Relaxed structures from a DFT study of these cases:
- Rh (Fm-3m)
- pseudomorphic Rh on Pt(100)

They can include metastable forms and reference structures, such as a clean host or a free molecule. Learned potentials proposed many of the starting structures, and made any amorphous part.

Whole layers (Pt9Rh, net moment 1.4 μB), relaxed in r2SCAN+rVV10 with the first 2 atoms held:
10
Lattice="2.7759 0 0 0 2.7759 0 0 0 37.7" pbc="T T F"
Pt 0 0 2
Pt 1.388 1.388 3.963
Pt 0 0 5.912
Pt 1.388 1.388 7.874
Pt 2.775 2.775 9.84
Pt 1.387 1.387 11.803
Pt 2.775 2.775 13.768
Pt 1.387 1.387 15.742
Pt 2.775 2.775 17.732
Rh 1.387 1.387 19.563

Whole layers (Pt9Rh), relaxed in PBEsol with the first 2 atoms held:
10
Lattice="2.7707 0 0 0 2.7707 0 0 0 37.6299" pbc="T T F"
Pt 0 0 1.996
Pt 1.385 1.385 3.955
Pt 0 0 5.9
Pt 1.385 1.385 7.855
Pt 0 0 9.814
Pt 1.385 1.385 11.777
Pt 0 0 13.742
Pt 1.385 1.385 15.715
Pt 0 0 17.68
Rh 1.385 1.385 19.47

Whole layers (Pt9Rh), relaxed in rev-vdW-DF2 with the first 2 atoms held:
10
Lattice="2.7964 0 0 0 2.7964 0 0 0 37.9786" pbc="T T F"
Pt 0 0 2.015
Pt 1.398 1.398 3.992
Pt 0 0 5.954
Pt 1.398 1.398 7.927
Pt 0 0 9.905
Pt 1.398 1.398 11.885
Pt 0 0 13.868
Pt 1.398 1.398 15.859
Pt 0 0 17.843
Rh 1.398 1.398 19.652

Whole layers (Pt9Rh), relaxed in RPBE with the first 2 atoms held:
10
Lattice="2.8235 0 0 0 2.8235 0 0 0 38.3462" pbc="T T F"
Pt 0 0 2.034
Pt 1.412 1.412 4.031
Pt 0 0 6.011
Pt 1.412 1.412 8.003
Pt 0 0 10
Pt 1.412 1.412 12
Pt 0 0 14.002
Pt 1.412 1.412 16.014
Pt 0 0 18.017
Rh 1.412 1.412 19.843

Whole layers (Pt9Rh2, net moment 1.2 μB), relaxed in r2SCAN+rVV10 with the first 2 atoms held:
11
Lattice="2.7759 0 0 0 2.7759 0 0 0 37.7" pbc="T T F"
Pt 0 0 2
Pt 1.388 1.388 3.963
Pt 0 0 5.912
Pt 1.388 1.388 7.874
Pt 0.001 0.001 9.839
Pt 1.389 1.389 11.803
Pt 0.001 0.001 13.767
Pt 1.389 1.389 15.74
Pt 0.001 0.001 17.729
Rh 1.389 1.389 19.64
Rh 0.001 0.001 21.362

Whole layers (Pt9Rh2), relaxed in PBEsol with the first 2 atoms held:
11
Lattice="2.7707 0 0 0 2.7707 0 0 0 37.6299" pbc="T T F"
Pt 0 0 1.996
Pt 1.385 1.385 3.955
Pt 0 0 5.902
Pt 1.385 1.385 7.86
Pt 0 0 9.82
Pt 1.385 1.385 11.78
Pt 0 0 13.741
Pt 1.385 1.385 15.71
Pt 2.77 2.77 17.694
Rh 1.385 1.385 19.59
Rh 2.77 2.77 21.294

Whole layers (Pt9Rh2), relaxed in rev-vdW-DF2 with the first 2 atoms held:
11
Lattice="2.7964 0 0 0 2.7964 0 0 0 37.9786" pbc="T T F"
Pt 0 0 2.015
Pt 1.398 1.398 3.992
Pt 0 0 5.956
Pt 1.398 1.398 7.931
Pt 0 0 9.909
Pt 1.398 1.398 11.887
Pt 0 0 13.865
Pt 1.398 1.398 15.853
Pt 0 0 17.856
Rh 1.398 1.398 19.765
Rh 0 0 21.485

Whole layers (Pt9Rh2), relaxed in RPBE with the first 2 atoms held:
11
Lattice="2.8235 0 0 0 2.8235 0 0 0 38.3462" pbc="T T F"
Pt 0 0 2.034
Pt 1.412 1.412 4.031
Pt 0 0 6.012
Pt 1.412 1.412 8.007
Pt 0 0 10.004
Pt 1.412 1.412 12.001
Pt 0 0 13.998
Pt 1.412 1.412 16.005
Pt 2.823 2.823 18.029
Rh 1.411 1.411 19.96
Rh 0 0 21.699

Whole layers (Pt9Rh3, net moment 0.8 μB), relaxed in r2SCAN+rVV10 with the first 2 atoms held:
12
Lattice="2.7759 0 0 0 2.7759 0 0 0 37.7" pbc="T T F"
Pt 0 0 2
Pt 1.388 1.388 3.963
Pt 0 0 5.913
Pt 1.388 1.388 7.876
Pt 0 0 9.843
Pt 1.388 1.388 11.807
Pt 0 0 13.768
Pt 1.388 1.388 15.736
Pt 0 0 17.72
Rh 1.388 1.388 19.63
Rh 0 0 21.442
Rh 1.388 1.388 23.181

Whole layers (Pt9Rh3), relaxed in PBEsol with the first 2 atoms held:
12
Lattice="2.7707 0 0 0 2.7707 0 0 0 37.6299" pbc="T T F"
Pt 0 0 1.996
Pt 1.385 1.385 3.955
Pt 0 0 5.901
Pt 1.385 1.385 7.858
Pt 0 0 9.82
Pt 1.385 1.385 11.78
Pt 0 0 13.739
Pt 1.385 1.385 15.703
Pt 0 0 17.681
Rh 1.385 1.385 19.582
Rh 0 0 21.395
Rh 1.385 1.385 23.127

Whole layers (Pt9Rh3), relaxed in rev-vdW-DF2 with the first 2 atoms held:
12
Lattice="2.7964 0 0 0 2.7964 0 0 0 37.9786" pbc="T T F"
Pt 0 0 2.015
Pt 1.398 1.398 3.992
Pt 0 0 5.955
Pt 1.398 1.398 7.931
Pt 0 0 9.912
Pt 1.398 1.398 11.891
Pt 0 0 13.87
Pt 1.398 1.398 15.852
Pt 0 0 17.848
Rh 1.398 1.398 19.764
Rh 0 0 21.585
Rh 1.398 1.398 23.334

Whole layers (Pt9Rh3), relaxed in RPBE with the first 2 atoms held:
12
Lattice="2.8235 0 0 0 2.8235 0 0 0 38.3462" pbc="T T F"
Pt 0 0 2.034
Pt 1.412 1.412 4.031
Pt 0 0 6.012
Pt 1.412 1.412 8.006
Pt 0 0 10.005
Pt 1.412 1.412 12.003
Pt 0 0 13.999
Pt 1.412 1.412 16
Pt 0 0 18.017
Rh 1.412 1.412 19.957
Rh 0 0 21.802
Rh 1.412 1.412 23.572

Whole layers (Pt9Rh, net moment 1.6 μB), relaxed in r2SCAN+rVV10 with the first 2 atoms held:
10
Lattice="2.7759 0 0 0 2.7759 0 0 0 37.7" pbc="T T F"
Pt 0 0 2
Pt 1.388 1.388 3.963
Pt 0 0 5.911
Pt 1.388 1.388 7.87
Pt 2.775 2.775 9.834
Pt 1.387 1.387 11.801
Pt 2.775 2.775 13.775
Pt 1.387 1.387 15.761
Rh 2.775 2.775 17.64
Pt 1.387 1.387 19.479

Whole layers (Pt9Rh), relaxed in PBEsol with the first 2 atoms held:
10
Lattice="2.7707 0 0 0 2.7707 0 0 0 37.6299" pbc="T T F"
Pt 0 0 1.996
Pt 1.385 1.385 3.955
Pt 0 0 5.899
Pt 1.385 1.385 7.852
Pt 0 0 9.812
Pt 1.385 1.385 11.777
Pt 0 0 13.749
Pt 1.385 1.385 15.72
Rh 0 0 17.581
Pt 1.385 1.385 19.388

Whole layers (Pt9Rh), relaxed in rev-vdW-DF2 with the first 2 atoms held:
10
Lattice="2.7964 0 0 0 2.7964 0 0 0 37.9786" pbc="T T F"
Pt 0 0 2.015
Pt 1.398 1.398 3.992
Pt 0 0 5.953
Pt 1.398 1.398 7.925
Pt 0 0 9.902
Pt 1.398 1.398 11.885
Pt 0 0 13.876
Pt 1.398 1.398 15.865
Rh 0 0 17.738
Pt 1.398 1.398 19.565

Whole layers (Pt9Rh), relaxed in RPBE with the first 2 atoms held:
10
Lattice="2.8235 0 0 0 2.8235 0 0 0 38.3462" pbc="T T F"
Pt 0 0 2.034
Pt 1.412 1.412 4.031
Pt 0 0 6.01
Pt 1.412 1.412 8.001
Pt 0 0 9.998
Pt 1.412 1.412 12
Pt 0 0 14.011
Pt 1.412 1.412 16.02
Rh 0 0 17.914
Pt 1.412 1.412 19.76
